Relaxed surfaces of BaIrO3 (C2/m)

Miller indices refer to the conventional cell with roughly a = 10.0 Å, b = 5.7 Å, c = 13.8 Å, beta = 119.2°. A slab's termination, or an adsorbate's site, needn't be the most stable one. Unless it was free, the lattice is the bulk crystal's, which may come from another functional.

A (001) slab (10 Ba, 10 Ir and 30 O atoms, net moment 9.9 μB), relaxed in r2SCAN with the first 12 atoms held:
50
Lattice="5.7479 0 0 0 9.9442 0 0 0 27.8923" pbc="T T F"
Ir 0 3.151 12.813
Ir 2.874 8.123 12.813
O 0 1.48 13.946
Ba 2.874 1.48 13.946
O 1.437 3.966 13.946
O 4.311 3.966 13.946
Ba 0 6.452 13.946
O 2.874 6.452 13.946
O 1.437 8.938 13.946
O 4.311 8.938 13.946
Ir 2.874 4.781 15.079
Ir 0 9.753 15.079
O 0 1.695 8.695
O 1.597 8.897 8.679
O 4.151 8.897 8.679
Ir 0 9.793 8.713
Ba 0 6.198 9.102
O 2.874 6.533 9.112
Ba 2.874 1.821 9.246
O 1.409 3.969 9.188
O 4.339 3.969 9.188
Ir 0 3.132 10.148
Ir 2.874 8.13 10.056
Ba 2.874 4.851 11.413
O 1.328 2.341 11.549
O 4.42 2.341 11.549
O 0 4.657 11.508
O 1.578 7.402 11.466
O 4.17 7.402 11.466
O 2.874 9.638 11.475
Ba 0 9.767 11.769
Ba 2.874 8.109 16.124
O 1.546 5.591 16.343
O 4.202 5.591 16.343
O 1.296 0.53 16.426
O 4.452 0.53 16.426
O 2.874 3.275 16.384
O 0 8.239 16.417
Ba 0 3.082 16.479
Ir 2.874 4.8 17.744
Ir 0 9.746 17.836
Ba 0 6.111 18.646
O 1.465 3.963 18.704
O 4.283 3.963 18.704
O 0 1.399 18.781
Ba 2.874 1.735 18.79
O 2.874 6.237 19.197
Ir 2.874 8.083 19.179
O 1.277 8.979 19.213
O 4.471 8.979 19.213
